Relaxed surfaces of La3GaO6 (R-3)

Miller indices refer to the conventional cell with roughly a = 9.7 Å, c = 11.3 Å. A slab's termination, or an adsorbate's site, needn't be the most stable one. Unless it was free, the lattice is the bulk crystal's, which may come from another functional.

A (21-34) slab (10 Ga, 30 La and 60 O atoms), relaxed in PBEsol with the first 28 atoms held:
100
Lattice="6.7799 0 0 0.9317 21.8575 0 0 0 24.802" pbc="T T F"
O 6.269 3.136 10.613
La 5.523 9.444 10.606
O 1.008 5.624 10.705
La 0.993 13.083 10.72
La 4.389 12.566 11.995
O 4.375 20.025 12.01
O 4.961 0.656 12.102
O 0.473 9.022 12.139
La 6.639 16.206 12.109
O 2.132 11.658 12.201
La 2.6 0.401 12.348
O 5.35 5.344 12.282
O 2.313 16.38 12.279
Ga 2.458 9.608 12.401
Ga 6.314 20.537 12.401
O 2.604 2.836 12.523
O 6.346 13.872 12.52
La 2.317 18.815 12.454
O 2.784 7.557 12.601
La 5.057 3.01 12.693
O 4.443 10.193 12.663
O 6.735 18.559 12.7
La 0.527 6.65 12.807
O 1.474 21.048 12.792
La 3.923 6.132 14.082
O 3.909 13.591 14.097
La 6.173 9.772 14.196
O 5.427 16.08 14.189
O 5.566 13.693 7.914
La 4.395 3.256 7.972
O 4.284 11.21 7.967
La 3.246 13.517 8.035
O 0.61 0.003 8.1
O 2.275 2.668 8.143
La 6.86 7.027 8.188
O 2.275 7.555 8.277
O 6.445 18.124 8.276
O 6.087 4.899 8.36
La 2.284 9.919 8.446
Ga 5.978 11.909 8.38
O 1.12 12.056 8.357
O 3.486 15.733 8.484
La 1.519 19.572 8.529
Ga 2.396 0.581 8.61
O 6.79 9.287 8.583
La 5.916 15.935 8.552
O 4.289 1.133 8.676
O 3.737 20.547 8.684
O 3.872 4.549 9.903
La 4.923 19.063 9.855
La 6.146 0.71 9.959
O 5.445 7.083 10.039
O 0.981 15.422 10.024
O 2.607 18.174 10.076
O 3.22 13.447 10.238
Ga 2.847 16.288 10.237
La 1.807 3.4 10.33
Ga 5.783 5.042 10.31
La 3.104 6.827 10.315
O 5.887 11.754 10.3
O 1.744 1.035 10.364
O 6.926 20.269 10.374
O 3.038 9.321 10.485
O 4.901 16.565 10.586
O 6.795 2.651 14.216
O 1.878 9.895 14.317
O 3.173 18.18 14.438
O 5.702 20.804 14.428
O 5.809 7.461 14.502
La 1.812 12.388 14.487
Ga 5.913 14.174 14.492
La 3.109 15.816 14.472
Ga 2.069 2.928 14.565
O 1.696 5.769 14.564
O 2.31 1.041 14.726
O 3.935 3.794 14.778
O 6.251 12.133 14.763
La 5.55 18.506 14.842
La 6.774 0.152 14.947
O 1.044 14.666 14.899
O 7.407 18.083 16.126
O 2.111 20.526 16.118
O 4.907 9.929 16.219
Ga 2.52 18.635 16.192
La 5.781 3.281 16.25
O 1.43 3.482 16.318
La 4.329 21.501 16.273
O 3.797 7.16 16.445
Ga 5.718 7.307 16.422
La 2.632 9.297 16.356
O 5.609 14.317 16.442
O 5.251 1.091 16.526
O 2.641 11.661 16.525
La 4.836 12.189 16.614
O 2.642 16.547 16.659
O 4.306 19.212 16.702
La 1.67 5.698 16.767
O 0.632 8.006 16.835
La 7.301 15.96 16.83
O 6.13 5.523 16.888

A (11-23) slab (8 Ga, 24 La and 48 O atoms), relaxed in PBEsol with the first 32 atoms held:
80
Lattice="6.7799 0 0 0.4659 15.5644 0 0 0 27.0924" pbc="T T F"
O 5.816 3.866 11.386
O 3.25 6.102 11.405
La 0.993 5.231 11.732
O 5.893 14.761 11.836
O 3.069 1.413 11.961
La 5.523 1.608 12.107
O 4.375 12.283 12.079
La 3.532 14.541 12.114
Ga 6.314 12.842 12.398
La 6.639 8.511 12.689
La 2.317 11.143 12.682
O 1.474 13.401 12.717
O 2.313 8.706 12.835
O 6.735 10.923 12.96
La 4.389 4.889 13.064
O 2.132 4.017 13.391
O 6.346 6.253 13.41
O 0.473 1.397 13.683
Ga 2.458 2.012 13.864
O 4.443 2.627 14.045
O 2.784 0.007 14.337
O 5.816 13.335 14.318
La 0.993 14.699 14.663
O 5.427 8.665 14.768
O 3.069 10.882 14.893
O 3.909 6.187 15.01
La 3.066 8.445 15.046
La 5.523 11.077 15.038
Ga 5.848 6.746 15.329
La 6.173 2.415 15.621
La 1.851 5.047 15.613
O 1.008 7.306 15.649
O 1.308 13.682 8.025
O 6.397 9.904 8.69
Ga 2.969 14.118 8.788
O 4.347 15.333 8.8
O 5.743 5.324 8.919
La 1.366 11.385 8.866
O 3.572 12.384 8.969
La 3.37 5.246 9.115
O 3.605 7.552 9.112
La 5.964 7.683 9.175
O 4.195 3.077 9.252
Ga 6.082 3.512 9.534
La 6.607 14.782 9.457
La 2.378 1.709 9.743
O 1.401 3.975 9.725
O 6.627 1.642 9.81
La 4.848 10.928 10.137
O 2.142 15 10.288
O 6.761 12.415 10.428
O 2.544 10.084 10.479
O 0.91 7.44 10.767
Ga 2.924 8.13 10.878
O 4.935 8.663 11.156
O 1.843 2.572 15.735
La 4.387 14.35 15.922
O 6.242 4.849 16.043
O 5.805 0.2 16.197
O 2.148 13.673 16.431
O 0.489 10.954 16.606
Ga 2.478 11.478 16.81
O 4.447 12.158 16.984
O 2.819 9.555 17.219
O 5.281 7.195 17.498
O 2.895 4.493 17.64
La 0.563 8.627 17.731
La 2.635 2.152 17.814
O 5.093 2.521 17.85
La 4.999 4.933 17.944
O 3.689 0.056 18.078
Ga 5.675 0.468 18.105
O 0.729 1.016 18.385
La 6.265 11.964 18.5
O 1.884 12.051 18.633
La 2.123 14.3 18.659
O 6.572 14.297 18.819
La 3.898 8.595 18.908
O 5.828 9.829 19.119
O 1.934 7.718 19.186

A (0001) slab (12 Ga, 36 La and 72 O atoms), relaxed in PBEsol with the first 42 atoms held:
120
Lattice="9.9121 0 0 0 17.1683 0 0 0 26.5464" pbc="T T F"
Ga 4.956 2.861 11.455
Ga 0 11.446 11.455
O 9.271 1.68 12.216
O 3.821 7.189 12.216
O 6.732 8.299 12.216
O 4.315 10.265 12.216
O 8.777 15.773 12.216
O 1.776 16.883 12.216
O 5.585 1.299 12.613
O 3.289 3.098 12.613
O 5.995 4.187 12.613
O 0.629 9.883 12.613
O 8.245 11.682 12.613
O 1.039 12.771 12.613
La 0.905 3.423 12.946
La 7.468 6.089 12.946
La 1.539 7.657 12.946
La 5.861 12.007 12.946
La 2.512 14.673 12.946
La 6.495 16.241 12.946
Ga 0 0 13.273
Ga 4.956 8.584 13.273
La 3.417 0.928 13.6
La 7.4 2.495 13.6
La 4.051 5.161 13.6
La 8.373 9.512 13.6
La 2.444 11.08 13.6
La 9.007 13.745 13.6
O 8.874 4.397 13.933
O 1.667 5.486 13.933
O 9.283 7.285 13.933
O 3.918 12.981 13.933
O 6.623 14.07 13.933
O 4.327 15.869 13.933
O 8.136 0.285 14.33
O 1.135 1.395 14.33
O 5.597 6.904 14.33
O 3.18 8.869 14.33
O 6.091 9.98 14.33
O 0.641 15.488 14.33
Ga 0 5.723 15.091
Ga 4.956 14.307 15.091
Ga 0.031 0.004 8.013
O 8.248 0.303 8.5
O 1.144 1.314 8.496
O 0.638 15.564 8.513
O 9.166 7.437 8.636
O 3.787 12.824 8.642
O 1.858 5.437 8.684
O 6.83 14.112 8.693
O 9 4.349 8.942
O 5.627 6.768 9.005
O 4.35 15.814 8.995
La 2.518 3.318 9.149
La 5.845 0.465 9.199
O 2.966 8.817 9.232
O 6.08 10.152 9.183
La 1.623 13.329 9.171
La 6.657 4.816 9.307
Ga 0.111 5.9 9.301
Ga 5.032 14.073 9.278
La 7.383 11.915 9.44
La 0.747 8.995 9.465
La 3.519 6.699 9.9
La 7.2 8.225 9.896
La 4.002 10.731 9.924
La 9.036 2.3 9.989
La 8.435 15.231 9.976
La 2.47 16.791 9.997
O 3.943 1.47 10.126
O 6.656 2.521 10.201
O 4.386 4.289 10.176
O 1.559 11.242 10.17
O 9.314 13.077 10.242
O 8.825 10.208 10.287
O 1.014 3.366 10.697
O 7.786 6.03 10.749
O 5.571 12.821 10.745
O 2.515 14.614 10.687
O 6.522 16.247 10.694
O 1.001 6.994 10.754
O 4.341 4.347 15.801
O 8.911 10.175 15.793
O 2.126 11.139 15.797
O 8.898 13.802 15.849
O 3.39 0.922 15.852
O 7.397 2.554 15.859
O 0.598 4.092 16.305
O 1.087 6.961 16.259
O 3.256 14.648 16.345
O 8.353 5.926 16.377
O 5.526 12.879 16.37
O 5.97 15.698 16.42
La 7.442 0.377 16.549
La 1.477 1.937 16.57
La 5.91 6.437 16.623
La 6.393 10.469 16.646
La 0.877 14.868 16.558
La 2.712 8.944 16.65
La 2.53 5.253 17.107
La 9.165 8.173 17.081
Ga 9.801 11.268 17.245
La 3.255 12.352 17.239
Ga 4.88 3.095 17.268
O 6.946 8.352 17.314
La 4.067 16.704 17.348
La 8.29 3.839 17.375
O 3.832 7.017 17.363
La 7.395 13.85 17.398
O 4.285 10.4 17.541
O 5.562 1.354 17.551
O 0.912 12.819 17.604
O 3.082 3.057 17.853
O 6.125 4.345 17.904
O 0.746 9.732 17.91
O 8.055 11.731 17.862
O 9.274 1.605 18.034
O 1.664 16.865 18.047
O 8.768 15.854 18.051
Ga 9.881 17.164 18.533
